Relaxed surfaces of BCSiP (R3m)

Miller indices refer to the conventional cell with roughly a = 3.1 Å, c = 15.5 Å. A slab's termination, or an adsorbate's site, needn't be the most stable one. Unless it was free, the lattice is the bulk crystal's, which may come from another functional.

A (01-12) slab (6 B, 6 C, 6 P and 6 Si atoms), relaxed in r2SCAN with the first 8 atoms held:
24
Lattice="3.1489 0 0 0 5.5442 0 0 0 27.3475" pbc="T T F"
Si 0 5.284 12.012
B 1.574 2.861 12.134
C 1.574 4.446 12.684
P 0 1.891 12.759
Si 1.574 4.39 14.589
B 0 1.967 14.71
P 1.574 0.997 15.335
C 0 3.552 15.26
Si 0 1.423 6.672
B 1.574 4.646 7.361
C 1.574 0.62 7.527
P 0 3.586 7.555
Si 1.574 0.63 9.423
B 0 3.783 9.59
C 0 5.349 10.125
P 1.574 2.79 10.171
B 1.574 1.063 17.237
Si 0 3.462 17.202
C 1.574 2.608 17.81
P 0 0.171 17.961
Si 1.574 2.055 19.63
C 0 0.922 19.733
B 0 4.983 20.35
P 1.574 4.028 20.828

A (11-20) slab (7 B, 7 C, 7 P and 7 Si atoms), relaxed in r2SCAN:
28
Lattice="5.454 0 0 1.818 5.2376 0 0 0 23.1666" pbc="T T F"
P 3.673 4.568 6.596
C 5.388 1.615 6.985
B 0.155 0.117 7.102
Si 3.796 2.403 7.184
Si 0.885 2.24 8.418
P 6.32 4.491 8.387
B 4.511 5.219 8.381
C 2.672 1.639 8.45
C 5.441 1.656 10.022
Si 3.624 2.217 10.034
P 3.611 4.501 9.982
B 7.249 5.231 10.003
C 2.695 1.641 11.583
Si 0.881 2.222 11.583
P 6.339 4.5 11.583
B 4.516 5.205 11.583
C 5.441 1.656 13.145
Si 3.624 2.217 13.132
P 3.611 4.501 13.185
B 7.249 5.231 13.163
C 2.672 1.639 14.717
Si 0.885 2.24 14.749
P 6.32 4.491 14.779
B 4.511 5.219 14.786
Si 3.796 2.403 15.982
B 0.155 0.117 16.065
C 5.388 1.615 16.182
P 3.673 4.568 16.571

A (01-18) slab (7 B, 7 C, 7 P and 7 Si atoms), relaxed in r2SCAN with the first 12 atoms held:
28
Lattice="3.1489 0 0 0 8.9618 0 0 0 23.5823" pbc="T T F"
Si 0 8.912 10.048
C 1.574 7.84 10.115
P 1.574 3.493 10.301
B 0 4.647 10.347
Si 1.574 6.699 11.641
C 0 5.627 11.709
P 0 1.28 11.895
B 1.574 2.434 11.941
Si 0 4.486 13.235
C 1.574 3.415 13.302
B 0 0.221 13.535
P 1.574 8.029 13.488
P 1.574 7.922 6.883
C 1.574 3.369 7.112
Si 0 4.192 7.188
B 0 8.881 7.436
Si 1.574 2.101 8.444
C 0 1.067 8.509
P 0 5.813 8.684
B 1.574 6.941 8.714
Si 1.574 2.313 14.836
C 0 1.292 14.859
P 0 5.787 15.148
B 1.574 6.935 15.197
Si 0 8.926 16.151
B 0 4.327 16.343
C 1.574 8.119 16.29
P 1.574 3.393 16.865

A (01-15) slab (7 B, 7 C, 7 P and 7 Si atoms), relaxed in r2SCAN with the first 10 atoms held:
28
Lattice="3.1489 0 0 1.5744 6.9347 0 0 0 27.1774" pbc="T T F"
P 3.149 2.227 11.199
Si 3.149 5.655 11.767
C 1.574 4.627 12.079
B 3.149 1.573 13.039
P 1.574 0.439 13.259
Si 1.574 3.867 13.827
C 3.149 2.84 14.138
B 3.149 6.72 15.099
P 1.574 5.587 15.319
Si 3.149 2.08 15.886
P 3.149 5.709 6.897
B 1.574 6.768 7.195
Si 1.574 2.23 7.745
C 3.149 1.232 7.917
B 3.149 5.142 8.877
P 1.574 4.012 9.123
Si 3.149 0.488 9.73
C 3.149 6.386 10.003
B 1.574 3.369 10.982
C 1.574 1.071 16.168
B 1.574 4.915 17.17
P 3.149 3.771 17.433
Si 1.574 0.367 17.937
C 1.574 6.28 18.143
B 3.148 2.889 19.431
P 1.574 1.792 19.646
Si 1.574 5.297 19.707
C 3.148 4.403 19.835

A (01-15) slab (7 B, 7 C, 7 P and 7 Si atoms), relaxed in r2SCAN with the first 10 atoms held:
28
Lattice="3.1489 0 0 1.5744 6.9347 0 0 0 27.1774" pbc="T T F"
P 3.149 2.227 11.199
Si 3.149 5.655 11.767
C 1.574 4.627 12.079
B 3.149 1.573 13.039
P 1.574 0.439 13.259
Si 1.574 3.867 13.827
C 3.149 2.84 14.138
B 3.149 6.72 15.099
P 1.574 5.587 15.319
Si 3.149 2.08 15.886
P 3.149 5.709 6.9
B 1.574 6.769 7.196
Si 1.574 2.231 7.746
C 3.149 1.233 7.914
B 3.149 5.142 8.878
P 1.574 4.011 9.124
Si 3.149 0.489 9.73
C 3.149 6.386 10.002
B 1.574 3.369 10.983
C 1.574 1.069 16.165
B 1.574 4.919 17.179
P 3.149 3.766 17.429
Si 1.575 0.381 17.941
C 1.575 6.291 18.16
B 3.149 2.969 19.423
P 1.575 1.855 19.617
Si 1.575 5.306 19.725
C 3.149 4.463 19.942
